Relaxed structures from a DFT study of RuCl(CO)3 adsorbed on Ru(0001)

They can include metastable forms and reference structures, such as a clean host or a free molecule. Learned potentials proposed many of the starting structures, and made any amorphous part.

A slab (C3ClO3Ru65), relaxed in rev-vdW-DF2 with the first 32 atoms held:
72
Lattice="10.8425 0 0 -5.4212 9.3898 0 0 0 22.5" pbc="T T F"
Ru 0 1.565 6
Ru 2.711 1.565 6
Ru 5.421 1.565 6
Ru 8.132 1.565 6
Ru -1.355 3.912 6
Ru 1.355 3.912 6
Ru 4.066 3.912 6
Ru 6.777 3.912 6
Ru -2.711 6.26 6
Ru 0 6.26 6
Ru 2.711 6.26 6
Ru 5.421 6.26 6
Ru -4.066 8.607 6
Ru -1.355 8.607 6
Ru 1.355 8.607 6
Ru 4.066 8.607 6
Ru 1.355 0.783 8.138
Ru 4.066 0.783 8.138
Ru 6.777 0.783 8.138
Ru 9.487 0.783 8.138
Ru 0 3.13 8.138
Ru 2.711 3.13 8.138
Ru 5.421 3.13 8.138
Ru 8.132 3.13 8.138
Ru -1.355 5.477 8.138
Ru 1.355 5.477 8.138
Ru 4.066 5.477 8.138
Ru 6.777 5.477 8.138
Ru -2.711 7.825 8.138
Ru 0 7.825 8.138
Ru 2.711 7.825 8.138
Ru 5.421 7.825 8.138
Ru 8.125 1.563 10.203
Ru 4.078 8.574 10.242
Ru 0.02 1.568 10.255
Ru 2.723 1.565 10.279
Ru 5.44 1.554 10.28
Ru -1.351 3.92 10.279
Ru 1.364 3.914 10.269
Ru 4.067 3.899 10.284
Ru 6.787 3.895 10.265
Ru -2.704 6.256 10.269
Ru 0.005 6.259 10.285
Ru 2.724 6.257 10.276
Ru 5.426 6.263 10.271
Ru -4.063 8.61 10.278
Ru -1.347 8.607 10.268
Ru 1.358 8.614 10.284
Ru 1.374 0.786 12.331
Ru 4.046 0.78 12.333
Ru 9.466 0.802 12.266
Ru 2.731 3.135 12.325
Ru 5.392 3.142 12.332
Ru 4.068 5.447 12.329
Ru -1.353 5.514 12.33
Ru 1.37 5.494 12.33
Ru 6.751 5.501 12.323
Ru -2.718 7.821 12.333
Ru -0.005 7.807 12.338
Ru 0.009 3.113 12.366
Ru 8.12 3.172 12.408
Ru 2.667 7.774 12.4
Ru 5.442 7.822 12.417
Ru 6.759 0.787 12.488
C 4.096 8.597 13.713
Ru 8.504 1.537 14.45
C 7.841 3.398 14.45
C 6.629 0.762 14.535
Cl -0.039 2.486 14.734
O 3.887 8.938 14.896
O 7.495 4.206 15.244
O 5.91 0.484 15.43

A slab (C3ClO3Ru65), relaxed in rev-vdW-DF2 with the first 32 atoms held:
72
Lattice="10.8425 0 0 -5.4212 9.3898 0 0 0 22.5" pbc="T T F"
Ru 0 1.565 6
Ru 2.711 1.565 6
Ru 5.421 1.565 6
Ru 8.132 1.565 6
Ru -1.355 3.912 6
Ru 1.355 3.912 6
Ru 4.066 3.912 6
Ru 6.777 3.912 6
Ru -2.711 6.26 6
Ru 0 6.26 6
Ru 2.711 6.26 6
Ru 5.421 6.26 6
Ru -4.066 8.607 6
Ru -1.355 8.607 6
Ru 1.355 8.607 6
Ru 4.066 8.607 6
Ru 1.355 0.783 8.138
Ru 4.066 0.783 8.138
Ru 6.777 0.783 8.138
Ru 9.487 0.783 8.138
Ru 0 3.13 8.138
Ru 2.711 3.13 8.138
Ru 5.421 3.13 8.138
Ru 8.132 3.13 8.138
Ru -1.355 5.477 8.138
Ru 1.355 5.477 8.138
Ru 4.066 5.477 8.138
Ru 6.777 5.477 8.138
Ru -2.711 7.825 8.138
Ru 0 7.825 8.138
Ru 2.711 7.825 8.138
Ru 5.421 7.825 8.138
Ru 8.139 1.534 10.234
Ru -1.341 3.914 10.222
Ru 6.771 3.914 10.24
Ru 0.009 1.565 10.271
Ru 2.722 1.565 10.267
Ru 5.423 1.565 10.278
Ru 1.353 3.908 10.278
Ru 4.08 3.921 10.272
Ru -2.694 6.259 10.26
Ru -0.004 6.258 10.282
Ru 2.715 6.255 10.287
Ru 5.424 6.259 10.257
Ru -4.057 8.596 10.276
Ru -1.348 8.603 10.28
Ru 1.358 8.61 10.3
Ru 4.077 8.605 10.28
Ru 8.181 3.15 12.234
Ru 1.359 0.786 12.328
Ru 4.033 0.764 12.329
Ru 9.502 0.769 12.317
Ru 0.015 3.137 12.332
Ru 2.711 3.138 12.326
Ru 1.375 5.474 12.33
Ru 4.036 5.496 12.334
Ru 0.016 7.836 12.34
Ru 2.722 7.821 12.333
Ru -2.713 7.867 12.336
Ru 5.406 7.85 12.332
Ru 6.78 0.819 12.366
Ru 5.407 3.103 12.358
Ru -1.334 5.501 12.481
Ru 6.749 5.51 12.512
C 6.386 5.686 14.356
Cl 6.408 2.3 14.485
Ru 8.286 4.128 14.483
C -1.375 5.778 14.507
C -1.291 3.109 15.403
O -0.993 6.501 15.362
O 6.052 5.881 15.464
O -0.493 2.486 15.965

A slab (C3ClO3Ru65), relaxed in rev-vdW-DF2 with the first 32 atoms held:
72
Lattice="10.8425 0 0 -5.4212 9.3898 0 0 0 22.5" pbc="T T F"
Ru 0 1.565 6
Ru 2.711 1.565 6
Ru 5.421 1.565 6
Ru 8.132 1.565 6
Ru -1.355 3.912 6
Ru 1.355 3.912 6
Ru 4.066 3.912 6
Ru 6.777 3.912 6
Ru -2.711 6.26 6
Ru 0 6.26 6
Ru 2.711 6.26 6
Ru 5.421 6.26 6
Ru -4.066 8.607 6
Ru -1.355 8.607 6
Ru 1.355 8.607 6
Ru 4.066 8.607 6
Ru 1.355 0.783 8.138
Ru 4.066 0.783 8.138
Ru 6.777 0.783 8.138
Ru 9.487 0.783 8.138
Ru 0 3.13 8.138
Ru 2.711 3.13 8.138
Ru 5.421 3.13 8.138
Ru 8.132 3.13 8.138
Ru -1.355 5.477 8.138
Ru 1.355 5.477 8.138
Ru 4.066 5.477 8.138
Ru 6.777 5.477 8.138
Ru -2.711 7.825 8.138
Ru 0 7.825 8.138
Ru 2.711 7.825 8.138
Ru 5.421 7.825 8.138
Ru -2.698 6.247 10.201
Ru -1.329 8.621 10.24
Ru 0 1.564 10.279
Ru 2.717 1.558 10.277
Ru 5.42 1.561 10.27
Ru 8.15 1.563 10.283
Ru -1.35 3.922 10.279
Ru 1.359 3.908 10.268
Ru 4.072 3.91 10.27
Ru 6.788 3.916 10.264
Ru -0.005 6.248 10.29
Ru 2.717 6.254 10.284
Ru 5.419 6.25 10.28
Ru -4.072 8.616 10.254
Ru 1.357 8.612 10.275
Ru 4.068 8.604 10.268
Ru 1.352 0.795 12.331
Ru 6.807 0.795 12.328
Ru 9.475 0.791 12.329
Ru 0.013 3.111 12.334
Ru 2.722 3.122 12.335
Ru 5.413 3.091 12.328
Ru 8.141 3.092 12.331
Ru 1.375 5.479 12.337
Ru 4.036 5.457 12.331
Ru -2.715 7.791 12.266
Ru 2.691 7.825 12.328
Ru 4.059 0.799 12.419
Ru 6.752 5.438 12.403
Ru 0.068 7.812 12.399
Ru 5.438 7.838 12.369
Ru -1.352 5.45 12.485
C -1.355 8.627 13.713
C 6.69 5.087 14.452
C -1.268 5.354 14.534
Ru -2.877 6.589 14.452
Cl 5.995 8.101 14.738
O -1.555 8.278 14.895
O 6.155 4.381 15.238
O -0.665 4.873 15.429

A slab (C3ClO3Ru65), relaxed in rev-vdW-DF2 with the first 32 atoms held:
72
Lattice="10.8425 0 0 -5.4212 9.3898 0 0 0 22.5" pbc="T T F"
Ru 0 1.565 6
Ru 2.711 1.565 6
Ru 5.421 1.565 6
Ru 8.132 1.565 6
Ru -1.355 3.912 6
Ru 1.355 3.912 6
Ru 4.066 3.912 6
Ru 6.777 3.912 6
Ru -2.711 6.26 6
Ru 0 6.26 6
Ru 2.711 6.26 6
Ru 5.421 6.26 6
Ru -4.066 8.607 6
Ru -1.355 8.607 6
Ru 1.355 8.607 6
Ru 4.066 8.607 6
Ru 1.355 0.783 8.138
Ru 4.066 0.783 8.138
Ru 6.777 0.783 8.138
Ru 9.487 0.783 8.138
Ru 0 3.13 8.138
Ru 2.711 3.13 8.138
Ru 5.421 3.13 8.138
Ru 8.132 3.13 8.138
Ru -1.355 5.477 8.138
Ru 1.355 5.477 8.138
Ru 4.066 5.477 8.138
Ru 6.777 5.477 8.138
Ru -2.711 7.825 8.138
Ru 0 7.825 8.138
Ru 2.711 7.825 8.138
Ru 5.421 7.825 8.138
Ru 5.417 1.573 10.246
Ru 8.165 1.579 10.243
Ru 1.376 8.596 10.214
Ru -0.004 1.562 10.281
Ru 2.718 1.558 10.276
Ru -1.357 3.905 10.274
Ru 1.366 3.91 10.289
Ru 4.063 3.913 10.269
Ru 6.786 3.907 10.276
Ru -2.71 6.257 10.271
Ru 0.002 6.254 10.262
Ru 2.712 6.254 10.269
Ru 5.424 6.256 10.264
Ru -4.065 8.602 10.287
Ru -1.352 8.603 10.274
Ru 4.069 8.608 10.293
Ru 1.318 0.795 12.331
Ru 6.734 0.763 12.281
Ru 0.026 3.136 12.34
Ru 2.699 3.128 12.33
Ru 5.401 3.167 12.323
Ru -1.363 5.424 12.319
Ru 1.351 5.447 12.33
Ru 4.076 5.464 12.323
Ru 6.767 5.46 12.33
Ru 5.417 7.821 12.331
Ru 4.122 0.832 12.39
Ru 9.523 0.775 12.42
Ru 8.118 3.152 12.415
Ru -2.756 7.806 12.377
Ru -0.044 7.806 12.38
Ru 2.696 7.786 12.361
C 8.041 1.549 13.719
C -1.017 8.063 14.143
Ru 0.463 9.342 14.533
O -2.096 7.719 14.604
C 4.568 1.273 14.85
Cl 2.222 7.685 14.763
O 7.713 1.351 14.9
O 3.892 2.005 15.458
